Relaxed structures: Pmmn Cu3Sn(100) on I41/amd TiO2(101)

3 cells of Cu3Sn(100) on 4 of TiO2(101), with [010] along [1-1-1]; the film is strained by +0.5% and −1.0% in the plane and +0.5% along its normal. The learned potential PET-MAD placed the film on the substrate, for up to three pairs of terminations. DFT then relaxed up to 6 Å on each side of the interface, with the rest of the substrate held and the rest of the film rigid, and the same atoms of each slab alone.

The interface (54 Cu, 96 O, 18 Sn and 48 Ti atoms), relaxed in r2SCAN+rVV10:
216
Lattice="1.8927 5.1208 0 -13.2486 5.1208 0 0 0 46.08" pbc="T T F"
O -0.004 0.949 6.608
O -9.468 6.07 6.608
O -5.682 6.07 6.608
O -1.897 6.07 6.608
O -5.68 3.062 7.241
O -1.895 3.062 7.241
O -11.358 8.183 7.241
O -7.573 8.183 7.241
Ti -3.789 2.561 7.463
Ti -0.004 2.561 7.463
Ti -9.467 7.681 7.463
Ti -5.682 7.681 7.463
O -11.359 4.516 8.012
O -7.574 4.516 8.012
O -3.788 4.516 8.012
O -0.003 4.516 8.012
Ti -9.472 4.893 8.03
Ti -5.687 4.893 8.03
Ti -1.901 4.893 8.03
Ti -11.365 10.013 8.03
O -3.787 1.625 8.972
O -0.002 1.625 8.972
O -9.465 6.746 8.972
O -5.68 6.746 8.972
O -9.465 4.502 10.069
O -5.679 4.502 10.069
O -1.894 4.502 10.069
O -11.357 9.622 10.069
Ti 0.004 1.137 10.867
Ti -9.459 6.258 10.867
Ti -5.674 6.258 10.867
Ti -1.889 6.258 10.867
O -1.893 1.54 10.993
O -11.356 6.661 10.993
O -7.571 6.661 10.993
O -3.785 6.661 10.993
O -7.571 3.019 11.548
O -3.785 3.019 11.548
O 0 3.019 11.548
O -9.463 8.139 11.548
Ti -5.678 3.386 11.694
Ti -1.893 3.386 11.694
Ti -11.356 8.506 11.694
Ti -7.571 8.506 11.694
O 0 0.108 12.427
O -9.463 5.229 12.427
O -5.678 5.229 12.427
O -1.893 5.229 12.427
O -5.678 3.053 13.599
O -1.893 3.053 13.599
O -11.356 8.174 13.599
O -7.571 8.174 13.599
Ti -9.463 4.897 14.332
Ti -5.678 4.897 14.332
Ti -1.893 4.897 14.332
Ti -11.356 10.018 14.332
O -11.356 5.264 14.478
O -7.571 5.264 14.478
O -3.785 5.264 14.478
O 0 5.264 14.478
O -3.785 1.62 15.065
O 0 1.62 15.065
O -9.463 6.74 15.065
O -5.678 6.74 15.065
Ti -1.893 1.986 15.211
Ti -11.356 7.107 15.211
Ti -7.571 7.107 15.211
Ti -3.785 7.107 15.211
O -9.463 3.83 15.945
O -5.678 3.83 15.945
O -1.893 3.83 15.945
O -11.356 8.951 15.945
O -1.893 1.654 17.116
O -11.356 6.775 17.116
O -7.571 6.775 17.116
O -3.785 6.775 17.116
Ti -5.678 3.498 17.849
Ti -1.893 3.498 17.849
Ti -11.356 8.618 17.849
Ti -7.571 8.618 17.849
O -7.571 3.865 17.995
O -3.785 3.865 17.995
O 0 3.865 17.995
O -9.463 8.985 17.995
O 0 0.221 18.583
O -9.463 5.341 18.583
O -5.678 5.341 18.583
O -1.893 5.341 18.583
Ti -11.356 5.708 18.729
Ti -7.571 5.708 18.729
Ti -3.785 5.708 18.729
Ti 0 5.708 18.729
O -5.678 2.431 19.462
O -1.893 2.431 19.462
O -11.356 7.552 19.462
O -7.571 7.552 19.462
O -11.356 5.376 20.633
O -7.571 5.376 20.633
O -3.785 5.376 20.633
O 0 5.376 20.633
Ti -1.893 2.099 21.366
Ti -11.356 7.219 21.366
Ti -7.571 7.219 21.366
Ti -3.785 7.219 21.366
O -3.789 2.443 21.512
O 0.002 2.457 21.512
O -9.464 7.583 21.502
O -5.68 7.563 21.518
O -9.461 3.933 22.078
O -5.68 3.933 22.085
O -1.898 3.941 22.062
O -11.358 9.056 22.113
Ti -7.573 4.319 22.185
Ti -3.783 4.32 22.187
Ti -0.005 4.328 22.189
Ti -9.464 9.443 22.184
O -1.887 1.002 22.995
O -11.337 6.123 22.981
O -7.598 6.107 22.997
O -3.789 6.094 23.006
O -3.772 3.844 24.109
O -7.568 3.884 24.108
O -0.087 3.913 24.108
O -9.424 9.047 24.108
Ti -7.591 5.742 24.924
Ti -3.819 5.709 24.939
Ti -11.347 5.82 24.919
Ti 0.012 5.795 24.944
O 0.014 1.065 25.03
O -5.707 6.11 25.014
O -1.91 6.066 25.11
O -9.453 6.165 25.082
Ti -3.821 2.889 25.647
Ti 0.009 2.97 25.63
O -11.341 7.658 25.642
Ti -5.682 8.034 25.642
Ti -9.428 8.115 25.64
O -7.57 7.591 25.738
O -5.704 2.389 25.79
O -1.913 2.479 25.767
O -3.973 4.548 26.468
O -7.582 4.564 26.482
O 0.179 4.648 26.456
O -11.345 4.689 26.471
Cu 0.813 5.059 28.439
Cu -11.811 5.426 28.391
Cu -7.457 4.091 28.456
Cu -4.494 4.3 28.463
Sn -6.179 6.523 28.535
Cu -2.899 2.197 28.628
Sn -1.826 4.715 28.583
Cu -3.464 6.848 28.601
Sn -10.83 7.944 28.557
Cu -0.19 2.442 28.687
Cu -8.959 6.103 28.676
Cu -8.085 8.461 28.691
Sn -5.864 3.347 30.589
Cu -11.071 9.636 30.63
Sn -1.47 1.49 30.729
Cu -3.169 3.74 30.716
Sn -10.277 5.028 30.683
Cu -7.535 5.517 30.682
Cu -4.714 5.817 30.706
Cu -6.629 8.056 30.72
Cu -0.336 4.018 30.757
Cu -2.236 6.298 30.794
Cu -12.024 7.076 30.787
Cu -9.201 7.536 30.815
Cu -7.388 3.935 32.821
Cu -4.578 4.288 32.826
Cu -11.847 5.591 32.85
Cu -3.622 6.835 32.846
Cu -3.023 2.224 32.87
Cu -0.155 2.543 32.87
Sn -1.894 4.689 32.895
Cu 0.81 5.051 32.855
Cu -8.948 5.975 32.853
Sn -6.28 6.431 32.878
Sn -10.721 8.102 32.907
Cu -8.005 8.524 32.855
Sn -1.44 1.579 34.976
Sn -5.856 3.286 34.976
Cu -3.185 3.712 35.014
Cu -0.313 4.069 35.03
Sn -10.272 4.993 34.976
Cu -7.601 5.419 35.014
Cu -4.729 5.776 35.03
Cu -2.236 6.314 35.014
Cu -12.017 7.126 35.014
Cu -9.145 7.483 35.03
Cu -6.652 8.021 35.014
Cu -11.068 9.728 35.014
Cu -2.935 2.186 37.137
Cu -7.351 3.893 37.137
Sn -1.912 4.718 37.14
Cu -11.767 5.6 37.137
Sn -6.328 6.425 37.14
Sn -10.744 8.132 37.14
Cu -0.207 2.514 37.153
Cu -4.623 4.221 37.153
Cu 0.799 5.179 37.154
Cu -9.04 5.928 37.153
Cu -3.618 6.885 37.154
Cu -8.034 8.592 37.154
Cu -3.18 3.676 39.209
Cu -0.332 4.072 39.205
Cu -7.596 5.383 39.209
Cu -4.748 5.779 39.205
Cu -2.211 6.323 39.218
Cu -12.012 7.09 39.209
Cu -9.164 7.486 39.205
Cu -6.627 8.03 39.218
Cu -11.043 9.737 39.218
Sn -1.426 1.573 39.547
Sn -5.842 3.28 39.547
Sn -10.258 4.987 39.547

The strained slab of Pmmn Cu3Sn(100) alone (54 Cu and 18 Sn atoms), relaxed in r2SCAN+rVV10:
72
Lattice="1.8927 5.1208 0 -13.2486 5.1208 0 0 0 25.6" pbc="T T F"
Sn -1.912 4.71 7.185
Sn -6.328 6.416 7.185
Sn -10.742 8.122 7.185
Cu -3.019 2.217 7.511
Cu -0.152 2.602 7.5
Cu -7.43 3.921 7.51
Cu -4.571 4.309 7.5
Cu 0.777 5.08 7.497
Cu -11.847 5.628 7.51
Cu -8.986 6.014 7.5
Cu -3.641 6.79 7.497
Cu -8.055 8.496 7.497
Sn -1.429 1.572 9.563
Sn -5.845 3.279 9.566
Cu -3.133 3.771 9.569
Cu -0.407 4.105 9.584
Sn -10.261 4.986 9.566
Cu -7.549 5.477 9.569
Cu -4.824 5.813 9.584
Cu -2.24 6.216 9.57
Cu -11.965 7.184 9.569
Cu -9.239 7.519 9.584
Cu -6.656 7.923 9.57
Cu -11.072 9.63 9.57
Cu -3.023 2.211 11.694
Cu -0.145 2.571 11.705
Cu -7.441 3.918 11.695
Cu -4.56 4.278 11.706
Cu 0.802 5.08 11.704
Cu -11.856 5.625 11.694
Cu -8.977 5.985 11.706
Cu -3.614 6.786 11.704
Cu -8.031 8.493 11.704
Sn -1.883 4.694 11.766
Sn -6.3 6.402 11.766
Sn -10.717 8.108 11.766
Sn -1.446 1.575 13.832
Sn -5.862 3.282 13.832
Sn -10.278 4.989 13.832
Cu -3.191 3.708 13.869
Cu -0.319 4.065 13.885
Cu -7.607 5.415 13.869
Cu -4.735 5.772 13.885
Cu -2.242 6.31 13.869
Cu -12.023 7.122 13.869
Cu -9.151 7.479 13.885
Cu -6.658 8.017 13.869
Cu -11.075 9.724 13.869
Cu -2.941 2.182 15.992
Cu -0.213 2.51 16.008
Cu -7.357 3.889 15.992
Cu -4.63 4.217 16.008
Sn -1.918 4.714 15.995
Cu 0.792 5.175 16.009
Cu -11.773 5.596 15.992
Cu -9.046 5.924 16.008
Sn -6.334 6.421 15.995
Cu -3.624 6.882 16.009
Sn -10.75 8.128 15.995
Cu -8.04 8.589 16.009
Cu -3.186 3.672 18.064
Cu -0.338 4.068 18.061
Cu -7.602 5.379 18.064
Cu -4.754 5.775 18.061
Cu -2.217 6.319 18.073
Cu -12.018 7.086 18.064
Cu -9.17 7.482 18.061
Cu -6.633 8.026 18.073
Cu -11.049 9.733 18.073
Sn -1.432 1.569 18.402
Sn -5.848 3.276 18.402
Sn -10.264 4.983 18.402
